Relaxed structures: amorphous Si0.8B0.2O1.38N0.35 on GaN

The learned potential PET-MAD made the insulator by melting and quenching. DFT then relaxed each cell, the stacks only partly.

A periodic stack with two interfaces, and hydrogen caps where the channel is cut (B9Ga120H18N137O69Si36), relaxed in r2SCAN:
389
Lattice="9.5674 5.5237 0 -9.5674 5.5237 0 0 0 46.6824" pbc="T T T"
Ga 0.017 5.484 0.003
Ga -1.581 8.232 0.03
Ga 4.72 2.794 0.11
Ga -3.187 5.511 0.122
Ga 6.373 5.468 0.08
Ga -0.025 10.967 0.117
Ga -1.572 2.678 0.208
N 1.605 4.501 0.527
N -4.789 4.582 0.539
N -7.913 4.615 0.586
N -6.403 7.329 0.634
N -3.226 7.344 0.649
N 0.036 7.327 0.627
N 3.193 7.342 0.6
N 6.358 7.343 0.627
N 0.011 1.78 0.734
N -1.612 4.569 0.666
N 4.742 4.636 0.72
N -1.621 10.042 0.717
Ga 1.611 4.579 2.522
Ga 3.191 7.354 2.548
Ga 0.02 1.836 2.636
Ga 3.173 1.832 2.567
Ga -7.952 4.606 2.557
Ga -4.801 4.599 2.553
Ga -1.592 4.605 2.63
Ga 4.768 4.616 2.619
Ga -3.196 7.371 2.613
Ga 0.013 7.363 2.586
Ga 6.361 7.361 2.598
Ga -1.6 10.116 2.63
N 0 0 3.237
N -4.784 2.762 3.237
N -1.595 2.762 3.237
N 1.595 2.762 3.237
N 4.784 2.762 3.237
N -6.378 5.524 3.237
N -3.189 5.524 3.237
N 0 5.524 3.237
N 3.189 5.524 3.237
N 6.378 5.524 3.237
N -1.595 8.286 3.237
N 1.595 8.286 3.237
Ga 0 0 5.194
Ga -4.784 2.762 5.194
Ga -1.595 2.762 5.194
Ga 1.595 2.762 5.194
Ga 4.784 2.762 5.194
Ga -6.378 5.524 5.194
Ga -3.189 5.524 5.194
Ga 0 5.524 5.194
Ga 3.189 5.524 5.194
Ga 6.378 5.524 5.194
Ga -1.595 8.286 5.194
Ga 1.595 8.286 5.194
N -3.189 1.841 5.834
N 0 1.841 5.834
N 3.189 1.841 5.834
N -7.973 4.603 5.834
N -4.784 4.603 5.834
N -1.595 4.603 5.834
N 1.595 4.603 5.834
N 4.784 4.603 5.834
N 7.973 4.603 5.834
N -3.189 7.365 5.834
N 0 7.365 5.834
N 3.189 7.365 5.834
Ga -3.189 1.841 7.792
Ga 0 1.841 7.792
Ga 3.189 1.841 7.792
Ga -7.973 4.603 7.792
Ga -4.784 4.603 7.792
Ga -1.595 4.603 7.792
Ga 1.595 4.603 7.792
Ga 4.784 4.603 7.792
Ga 7.973 4.603 7.792
Ga -3.189 7.365 7.792
Ga 0 7.365 7.792
Ga 3.189 7.365 7.792
N 0 0 8.432
N -4.784 2.762 8.432
N -1.595 2.762 8.432
N 1.595 2.762 8.432
N 4.784 2.762 8.432
N -6.378 5.524 8.432
N -3.189 5.524 8.432
N 0 5.524 8.432
N 3.189 5.524 8.432
N 6.378 5.524 8.432
N -1.595 8.286 8.432
N 1.595 8.286 8.432
Ga 0 0 10.389
Ga -4.784 2.762 10.389
Ga -1.595 2.762 10.389
Ga 1.595 2.762 10.389
Ga 4.784 2.762 10.389
Ga -6.378 5.524 10.389
Ga -3.189 5.524 10.389
Ga 0 5.524 10.389
Ga 3.189 5.524 10.389
Ga 6.378 5.524 10.389
Ga -1.595 8.286 10.389
Ga 1.595 8.286 10.389
N -3.189 1.841 11.029
N 0 1.841 11.029
N 3.189 1.841 11.029
N -7.973 4.603 11.029
N -4.784 4.603 11.029
N -1.595 4.603 11.029
N 1.595 4.603 11.029
N 4.784 4.603 11.029
N 7.973 4.603 11.029
N -3.189 7.365 11.029
N 0 7.365 11.029
N 3.189 7.365 11.029
H -3.189 1.841 12.049
H 0 1.841 12.049
H 3.189 1.841 12.049
H -7.973 4.603 12.049
H -1.595 4.603 12.049
H 4.784 4.603 12.049
H -3.189 7.365 12.049
H 0 7.365 12.049
H 3.189 7.365 12.049
H -3.189 1.841 16.009
H 0 1.841 16.009
H 3.189 1.841 16.009
H -7.973 4.603 16.009
H -1.595 4.603 16.009
H 4.784 4.603 16.009
H -3.189 7.365 16.009
H 0 7.365 16.009
H 3.189 7.365 16.009
N -3.189 1.841 17.029
N 0 1.841 17.029
N 3.189 1.841 17.029
N -7.973 4.603 17.029
N -4.784 4.603 17.029
N -1.595 4.603 17.029
N 1.595 4.603 17.029
N 4.784 4.603 17.029
N 7.973 4.603 17.029
N -3.189 7.365 17.029
N 0 7.365 17.029
N 3.189 7.365 17.029
Ga 0 0 17.669
Ga -4.784 2.762 17.669
Ga -1.595 2.762 17.669
Ga 1.595 2.762 17.669
Ga 4.784 2.762 17.669
Ga -6.378 5.524 17.669
Ga -3.189 5.524 17.669
Ga 0 5.524 17.669
Ga 3.189 5.524 17.669
Ga 6.378 5.524 17.669
Ga -1.595 8.286 17.669
Ga 1.595 8.286 17.669
N 0 0 19.626
N -4.784 2.762 19.626
N -1.595 2.762 19.626
N 1.595 2.762 19.626
N 4.784 2.762 19.626
N -6.378 5.524 19.626
N -3.189 5.524 19.626
N 0 5.524 19.626
N 3.189 5.524 19.626
N 6.378 5.524 19.626
N -1.595 8.286 19.626
N 1.595 8.286 19.626
Ga -3.189 1.841 20.266
Ga 0 1.841 20.266
Ga 3.189 1.841 20.266
Ga -7.973 4.603 20.266
Ga -4.784 4.603 20.266
Ga -1.595 4.603 20.266
Ga 1.595 4.603 20.266
Ga 4.784 4.603 20.266
Ga 7.973 4.603 20.266
Ga -3.189 7.365 20.266
Ga 0 7.365 20.266
Ga 3.189 7.365 20.266
N -3.189 1.841 22.223
N 0 1.841 22.223
N 3.189 1.841 22.223
N -7.973 4.603 22.223
N -4.784 4.603 22.223
N -1.595 4.603 22.223
N 1.595 4.603 22.223
N 4.784 4.603 22.223
N 7.973 4.603 22.223
N -3.189 7.365 22.223
N 0 7.365 22.223
N 3.189 7.365 22.223
Ga 0 0 22.863
Ga -4.784 2.762 22.863
Ga -1.595 2.762 22.863
Ga 1.595 2.762 22.863
Ga 4.784 2.762 22.863
Ga -6.378 5.524 22.863
Ga -3.189 5.524 22.863
Ga 0 5.524 22.863
Ga 3.189 5.524 22.863
Ga 6.378 5.524 22.863
Ga -1.595 8.286 22.863
Ga 1.595 8.286 22.863
N 0 0 24.82
N -4.784 2.762 24.82
N -1.595 2.762 24.82
N 1.595 2.762 24.82
N 4.784 2.762 24.82
N -6.378 5.524 24.82
N -3.189 5.524 24.82
N 0 5.524 24.82
N 3.189 5.524 24.82
N 6.378 5.524 24.82
N -1.595 8.286 24.82
N 1.595 8.286 24.82
Ga -0.006 1.856 25.434
Ga -3.184 7.378 25.448
Ga 3.166 1.837 25.491
Ga -3.168 1.86 25.529
Ga -4.772 4.596 25.491
Ga -1.611 4.623 25.451
Ga 1.608 4.595 25.471
Ga 4.791 4.628 25.479
Ga 7.974 4.626 25.46
Ga -0.014 7.35 25.46
Ga 3.214 7.357 25.455
Ga 1.596 10.114 25.464
N -0.047 1.889 27.345
N 1.652 4.579 27.379
N 8.033 4.723 27.402
N -1.701 4.757 27.358
N -0.058 7.331 27.41
N 3.294 7.359 27.38
N -3.197 7.512 27.406
N 3.143 1.816 27.475
N -3.083 1.929 27.55
N -4.743 4.594 27.453
N 4.842 4.685 27.456
N 1.599 10.044 27.459
Ga 4.702 2.827 27.869
Ga 0.11 0.098 27.973
Ga 1.609 8.127 27.953
Ga -1.554 8.399 28.023
Ga -4.728 2.747 28.141
Ga -1.454 2.998 28.114
Ga -6.352 5.435 28.101
Ga 0.025 5.438 28.07
Ga -3.245 5.683 28.085
Ga 1.423 2.777 28.23
Ga 3.149 5.525 28.158
Ga 6.463 5.598 28.154
O 1.713 6.778 29.334
N -0.151 3.96 29.387
O 1.269 1.252 29.566
O -1.249 8.985 29.749
O 3.456 4.732 29.837
O -3.517 6.26 29.836
N -6.298 5.032 29.984
N 4.704 7.969 30.128
N 6.569 5.641 30.153
N 3.687 2.191 30.53
Si -7.068 6.423 30.599
Si -2.223 9.684 30.819
Si -6.022 3.607 30.866
Si 5.555 6.736 30.946
Si 1.654 6.949 30.941
Si -4.229 7.229 30.901
Si 0.091 4.434 31.009
Si 3.114 3.747 31.061
O 2 8.539 31.132
O -3.417 8.624 31.132
O 0.334 6.065 31.321
O 1.512 3.711 31.456
O 2.869 6.37 31.82
O -1.254 4.075 31.874
O -1.284 9.985 32.124
O -7.535 6.327 32.153
O -5.332 3.944 32.289
O -4.35 6.489 32.329
O 3.874 4.164 32.467
N 5.4 6.483 32.662
Si 3.837 5.726 32.917
Si -4.726 5.168 33.154
Si -1.866 4.024 33.376
O -2.085 2.454 33.665
O -3.305 4.687 33.749
Si -7.437 6.081 33.746
Si -0.835 10.166 33.674
Si 6.504 6.756 34.033
N -8.74 5.055 34.115
O -5.948 5.547 34.174
O -0.743 4.739 34.27
O 7.538 5.543 34.298
O 3.254 6.055 34.347
O 1.969 1.992 34.551
N -0.528 8.804 34.696
B 0.775 9.425 35.017
B 2.302 3.044 35.237
O 5.692 7.001 35.417
Si -0.493 5.408 35.713
O 0.926 6.19 35.728
Si 2.492 5.745 35.758
N 2.563 4.082 35.944
O -1.6 6.574 35.987
Si -1.481 8.197 35.963
O 1.703 9.095 35.958
O -2.904 8.979 36.099
O -0.528 4.152 36.72
N 3.249 6.971 36.785
Si 4.949 6.713 36.853
O 5.073 5.139 37.23
Si 2.387 8.394 37.267
O -0.787 8.749 37.307
Si 6.41 4.273 37.506
O 7.427 5.456 38.01
O 5.603 7.683 37.988
O -0.239 1.777 38.101
Si -0.323 3.41 38.136
O -6.352 4.01 38.112
O 1.294 7.981 38.409
O -3.264 8.656 38.648
Si -0.06 8.794 38.731
O 1.06 4.003 38.766
Si -0.982 0.585 38.941
O -1.68 3.715 38.945
O -2.779 6.09 38.913
O 0.041 10.36 39.211
B 5.239 7.997 39.263
Si -2.512 7.554 39.56
N -4.298 3.876 39.724
Si -6.003 4.292 39.708
Si -2.762 4.657 39.677
O -0.944 7.918 39.752
O 4.681 7.008 40.074
O -6.506 5.758 40.221
O -1.53 1.308 40.315
Si 1.617 4.282 40.265
O 2.563 5.637 40.4
O 2.79 8.602 40.582
O 2.238 2.847 40.779
Si 3.237 7.055 40.846
O 4.997 3.672 40.898
O 0.296 4.797 41.03
O -3.09 7.408 41.052
O -2.099 4.831 41.165
Si -6.739 6.948 41.382
B -4.273 7.949 41.432
B -0.87 4.479 41.623
O 6.54 5.327 41.58
B 5.351 4.699 41.711
Si 7.399 6.674 41.83
N -5.235 7.18 42.159
O -3.185 2.304 42.45
O -7.615 6.371 42.613
O 3.166 6.947 42.563
O -4.585 4.587 42.725
O -0.896 1.038 42.807
O -0.774 3.758 42.771
N 4.538 4.89 42.894
B 3.543 5.688 43.39
Si -4.861 6.054 43.428
O -3.077 8.728 43.401
Si -3.902 3.342 43.519
B -7.291 6.6 43.992
Si 5.442 4.193 44.184
O -3.479 6.526 44.2
B -2.672 7.654 44.174
Si -0.233 1.228 44.276
Si -1.197 3.993 44.282
Si 3.031 7.595 44.284
O -2.804 4.117 44.491
N -6.138 5.972 44.569
N 4.56 8.234 44.632
N 1.313 1.864 44.697
N 3.009 5.922 44.668
O 1.781 8.415 44.802
O -0.284 5.092 44.931
O -1.148 2.476 44.99
O 4.479 3.248 45.049
O 6.206 5.358 44.966
O 9.131 5.376 45.037
O -1.607 7.735 44.971
Ga 1.568 2.599 46.509
Ga 3.185 5.481 46.543
Ga -6.333 5.567 46.453
Ga 4.785 8.247 46.56
Ga 1.6 8.301 46.658

A periodic stack with two interfaces, and hydrogen caps where the channel is cut (B9Ga120H18N137O69Si36), relaxed in r2SCAN:
389
Lattice="9.5674 5.5237 0 -9.5674 5.5237 0 0 0 47.4258" pbc="T T T"
Ga 4.768 2.814 0.007
Ga 6.406 5.547 0
Ga 3.216 5.587 0.033
Ga 1.608 2.715 0.061
Ga -6.305 5.641 0.052
Ga -1.608 8.29 0.076
Ga -1.615 2.787 0.312
N 1.553 4.628 0.533
N -0.034 1.832 0.628
N -4.765 4.591 0.645
N -7.929 4.707 0.591
N -1.597 4.652 0.588
N -3.237 7.314 0.592
N 3.193 7.444 0.568
N -3.21 1.858 0.663
N 4.816 4.637 0.651
N 7.986 4.634 0.715
N 0.013 7.44 0.724
N 3.229 1.93 0.777
Ga 1.583 4.609 2.544
Ga 0.007 1.823 2.621
Ga -7.968 4.613 2.559
Ga -4.777 4.6 2.581
Ga -1.594 4.636 2.593
Ga 4.791 4.6 2.595
Ga 7.976 4.608 2.611
Ga -3.203 7.354 2.57
Ga 0.005 7.379 2.615
Ga 3.187 7.386 2.552
Ga 6.356 7.355 2.622
Ga 3.202 1.85 2.654
N 0 0 3.237
N -4.784 2.762 3.237
N -1.595 2.762 3.237
N 1.595 2.762 3.237
N 4.784 2.762 3.237
N -6.378 5.524 3.237
N -3.189 5.524 3.237
N 0 5.524 3.237
N 3.189 5.524 3.237
N 6.378 5.524 3.237
N -1.595 8.286 3.237
N 1.595 8.286 3.237
Ga 0 0 5.194
Ga -4.784 2.762 5.194
Ga -1.595 2.762 5.194
Ga 1.595 2.762 5.194
Ga 4.784 2.762 5.194
Ga -6.378 5.524 5.194
Ga -3.189 5.524 5.194
Ga 0 5.524 5.194
Ga 3.189 5.524 5.194
Ga 6.378 5.524 5.194
Ga -1.595 8.286 5.194
Ga 1.595 8.286 5.194
N -3.189 1.841 5.835
N 0 1.841 5.835
N 3.189 1.841 5.835
N -7.973 4.603 5.835
N -4.784 4.603 5.835
N -1.595 4.603 5.835
N 1.595 4.603 5.835
N 4.784 4.603 5.835
N 7.973 4.603 5.835
N -3.189 7.365 5.835
N 0 7.365 5.835
N 3.189 7.365 5.835
Ga -3.189 1.841 7.792
Ga 0 1.841 7.792
Ga 3.189 1.841 7.792
Ga -7.973 4.603 7.792
Ga -4.784 4.603 7.792
Ga -1.595 4.603 7.792
Ga 1.595 4.603 7.792
Ga 4.784 4.603 7.792
Ga 7.973 4.603 7.792
Ga -3.189 7.365 7.792
Ga 0 7.365 7.792
Ga 3.189 7.365 7.792
N 0 0 8.432
N -4.784 2.762 8.432
N -1.595 2.762 8.432
N 1.595 2.762 8.432
N 4.784 2.762 8.432
N -6.378 5.524 8.432
N -3.189 5.524 8.432
N 0 5.524 8.432
N 3.189 5.524 8.432
N 6.378 5.524 8.432
N -1.595 8.286 8.432
N 1.595 8.286 8.432
Ga 0 0 10.389
Ga -4.784 2.762 10.389
Ga -1.595 2.762 10.389
Ga 1.595 2.762 10.389
Ga 4.784 2.762 10.389
Ga -6.378 5.524 10.389
Ga -3.189 5.524 10.389
Ga 0 5.524 10.389
Ga 3.189 5.524 10.389
Ga 6.378 5.524 10.389
Ga -1.595 8.286 10.389
Ga 1.595 8.286 10.389
N -3.189 1.841 11.029
N 0 1.841 11.029
N 3.189 1.841 11.029
N -7.973 4.603 11.029
N -4.784 4.603 11.029
N -1.595 4.603 11.029
N 1.595 4.603 11.029
N 4.784 4.603 11.029
N 7.973 4.603 11.029
N -3.189 7.365 11.029
N 0 7.365 11.029
N 3.189 7.365 11.029
H -3.189 1.841 12.049
H 0 1.841 12.049
H 3.189 1.841 12.049
H -7.973 4.603 12.049
H -1.595 4.603 12.049
H 4.784 4.603 12.049
H -3.189 7.365 12.049
H 0 7.365 12.049
H 3.189 7.365 12.049
H -3.189 1.841 16.009
H 0 1.841 16.009
H 3.189 1.841 16.009
H -7.973 4.603 16.009
H -1.595 4.603 16.009
H 4.784 4.603 16.009
H -3.189 7.365 16.009
H 0 7.365 16.009
H 3.189 7.365 16.009
N -3.189 1.841 17.029
N 0 1.841 17.029
N 3.189 1.841 17.029
N -7.973 4.603 17.029
N -4.784 4.603 17.029
N -1.595 4.603 17.029
N 1.595 4.603 17.029
N 4.784 4.603 17.029
N 7.973 4.603 17.029
N -3.189 7.365 17.029
N 0 7.365 17.029
N 3.189 7.365 17.029
Ga 0 0 17.669
Ga -4.784 2.762 17.669
Ga -1.595 2.762 17.669
Ga 1.595 2.762 17.669
Ga 4.784 2.762 17.669
Ga -6.378 5.524 17.669
Ga -3.189 5.524 17.669
Ga 0 5.524 17.669
Ga 3.189 5.524 17.669
Ga 6.378 5.524 17.669
Ga -1.595 8.286 17.669
Ga 1.595 8.286 17.669
N 0 0 19.626
N -4.784 2.762 19.626
N -1.595 2.762 19.626
N 1.595 2.762 19.626
N 4.784 2.762 19.626
N -6.378 5.524 19.626
N -3.189 5.524 19.626
N 0 5.524 19.626
N 3.189 5.524 19.626
N 6.378 5.524 19.626
N -1.595 8.286 19.626
N 1.595 8.286 19.626
Ga -3.189 1.841 20.266
Ga 0 1.841 20.266
Ga 3.189 1.841 20.266
Ga -7.973 4.603 20.266
Ga -4.784 4.603 20.266
Ga -1.595 4.603 20.266
Ga 1.595 4.603 20.266
Ga 4.784 4.603 20.266
Ga 7.973 4.603 20.266
Ga -3.189 7.365 20.266
Ga 0 7.365 20.266
Ga 3.189 7.365 20.266
N -3.189 1.841 22.223
N 0 1.841 22.223
N 3.189 1.841 22.223
N -7.973 4.603 22.223
N -4.784 4.603 22.223
N -1.595 4.603 22.223
N 1.595 4.603 22.223
N 4.784 4.603 22.223
N 7.973 4.603 22.223
N -3.189 7.365 22.223
N 0 7.365 22.223
N 3.189 7.365 22.223
Ga 0 0 22.863
Ga -4.784 2.762 22.863
Ga -1.595 2.762 22.863
Ga 1.595 2.762 22.863
Ga 4.784 2.762 22.863
Ga -6.378 5.524 22.863
Ga -3.189 5.524 22.863
Ga 0 5.524 22.863
Ga 3.189 5.524 22.863
Ga 6.378 5.524 22.863
Ga -1.595 8.286 22.863
Ga 1.595 8.286 22.863
N 0 0 24.82
N -4.784 2.762 24.82
N -1.595 2.762 24.82
N 1.595 2.762 24.82
N 4.784 2.762 24.82
N -6.378 5.524 24.82
N -3.189 5.524 24.82
N 0 5.524 24.82
N 3.189 5.524 24.82
N 6.378 5.524 24.82
N -1.595 8.286 24.82
N 1.595 8.286 24.82
Ga -0.002 1.818 25.437
Ga -4.772 4.614 25.367
Ga 3.19 7.37 25.402
Ga 1.601 10.12 25.402
Ga -3.177 1.842 25.546
Ga 3.158 1.839 25.52
Ga -1.594 4.596 25.491
Ga 1.605 4.594 25.495
Ga 4.786 4.623 25.548
Ga 7.962 4.605 25.466
Ga -3.189 7.359 25.461
Ga -0.012 7.365 25.501
N -4.714 4.669 27.243
N -0.036 1.65 27.318
N 3.217 7.41 27.278
N 1.662 10.06 27.3
N 7.929 4.592 27.383
N -3.233 7.344 27.367
N -1.566 4.566 27.464
N 1.62 4.568 27.49
N -0.05 7.329 27.504
N 3.048 1.801 27.559
N -3.186 1.886 27.608
N 4.756 4.655 27.603
Ga -4.831 2.894 27.93
Ga -6.332 5.403 27.912
Ga 0.033 10.853 27.948
Ga -3.181 5.526 28.033
Ga 0.019 5.47 28.031
Ga -4.855 8.237 28.044
Ga 3.126 5.688 28.101
Ga 1.581 8.249 28.087
Ga -1.694 8.304 28.122
Ga -1.467 2.691 28.203
Ga 1.312 2.701 28.221
Ga 6.444 5.532 28.283
O -5.897 3.798 29.342
O 0.393 9.546 29.398
N -0.197 2.778 29.637
N 2.332 7.006 29.696
O -3.487 5.104 29.766
O -4.772 7.89 29.818
N -2.305 8.564 29.857
O 0.676 5.094 30.136
O 6.942 5.676 30.088
B -3.64 8.383 30.366
Si 3.141 8.324 30.503
Si -0.246 3.881 30.909
Si 1.247 6.417 30.887
Si 7.304 4.359 31.004
Si 0.414 9.093 30.958
O 0.056 7.498 31.076
O -1.459 4.869 31.32
Si -3.059 5.128 31.304
O 4.346 7.631 31.301
O 2.011 9.113 31.395
N 5.891 3.56 31.694
N -0.681 10.039 31.856
O -3.563 6.446 32.07
O -3.575 3.876 32.178
O 0.323 3.374 32.35
O 1.883 6.048 32.324
Si -4.444 2.629 32.624
Si -4.297 7.793 32.64
O -5.926 7.587 32.667
O -8.179 6.161 32.847
O 5.986 6.948 33.233
Si 0.008 10.902 33.21
O -1.045 0.994 33.647
B 1.354 6.257 33.593
O 4.001 8.686 33.639
Si 2.49 1.511 33.686
Si 0.346 3.696 33.955
O 0.57 5.305 34.15
O -3.88 7.948 34.187
Si 7.045 6.352 34.292
N 1.562 7.5 34.31
O 6.818 4.773 34.445
O 0.337 9.916 34.482
N 1.689 2.78 34.595
O -1.302 8.004 34.583
O -1.059 3.548 34.788
O -6.352 6.091 34.775
Si 3.11 8.114 34.843
Si -2.707 8.749 34.914
Si 0.232 8.372 35.001
O 4.077 7.065 35.612
O -2.549 1.624 35.695
O 2.797 4.921 35.678
O 2.688 9.286 35.845
Si 2.462 3.383 36.033
Si -1.966 3.089 36.066
Si -6.667 5.335 36.176
O -3.203 4.05 36.489
O -3.052 8.764 36.485
O 3.88 2.761 36.56
O 0.238 7.948 36.604
Si 3.544 5.973 36.705
N -8.043 5.921 36.898
O -5.35 5.426 37.12
Si 5.132 3.533 37.285
Si 0.943 6.705 37.339
O -1.035 3.005 37.384
O 1.519 3.384 37.36
O 4.783 5.115 37.357
Si -3.962 4.867 37.679
O -0.06 5.477 37.663
N 2.473 6.64 37.777
B 0.881 0.636 37.967
Si 0.155 3.878 38.043
O -3.007 6.102 38.113
O -4.071 8.453 38.751
O -4.233 4.013 39.041
O -1.376 7.961 38.985
Si -2.905 7.38 39.084
N 0.411 0.814 39.25
N 0.104 3.573 39.73
O 1.069 8.552 39.887
O -7.162 4.973 39.973
B 2.274 9.144 40.137
B -8.109 5.901 40.213
Si -0.328 7.846 40.218
Si 0.029 1.998 40.474
O -0.024 6.277 40.475
O 3.399 8.516 40.55
Si -4.688 3.679 40.563
O -3.094 6.944 40.64
Si -0.236 4.756 40.927
O -3.739 2.524 41.181
N 1.291 1.183 41.367
O -1.258 1.968 41.487
N -1.857 4.532 41.464
O -1.055 8.522 41.472
O -4.43 4.966 41.603
Si -2.998 5.786 41.754
Si -2.425 2.987 41.992
O 0.863 4.38 42.065
Si -1.452 8.123 42.97
Si 1.532 0.936 43.061
N -2.309 6.577 43.203
Si 0.758 3.739 43.537
O -6.528 7.048 43.527
O -2.025 9.552 43.538
O 0.54 2.157 43.596
O -2.889 3.122 43.581
O -0.048 7.738 43.667
N -8.154 4.962 43.752
O -0.609 4.328 44.149
O 2.117 4.16 44.299
Si -1.516 5.629 44.491
B -3.357 3.568 44.792
B 0.904 9.833 44.804
B 0.252 7.532 45.003
B 3.172 4.365 45.113
Si 7.641 4.498 45.087
Si -6.363 7.207 45.106
O -2.79 4.836 45.34
O 3.931 3.186 45.511
N 1.101 8.538 45.548
O -0.356 10.539 45.524
O -4.238 2.944 45.569
O 6.689 5.673 45.619
N -0.477 6.416 45.619
O 3.432 5.544 45.66
O -2.245 8.628 45.841
O 1.79 1.758 45.919
O -5.421 6.145 45.888
Ga -4.756 2.801 47.329
Ga -3.246 5.493 47.305
Ga -0.032 5.677 47.32
Ga 1.56 8.379 47.348
Ga -0.017 11.029 47.366
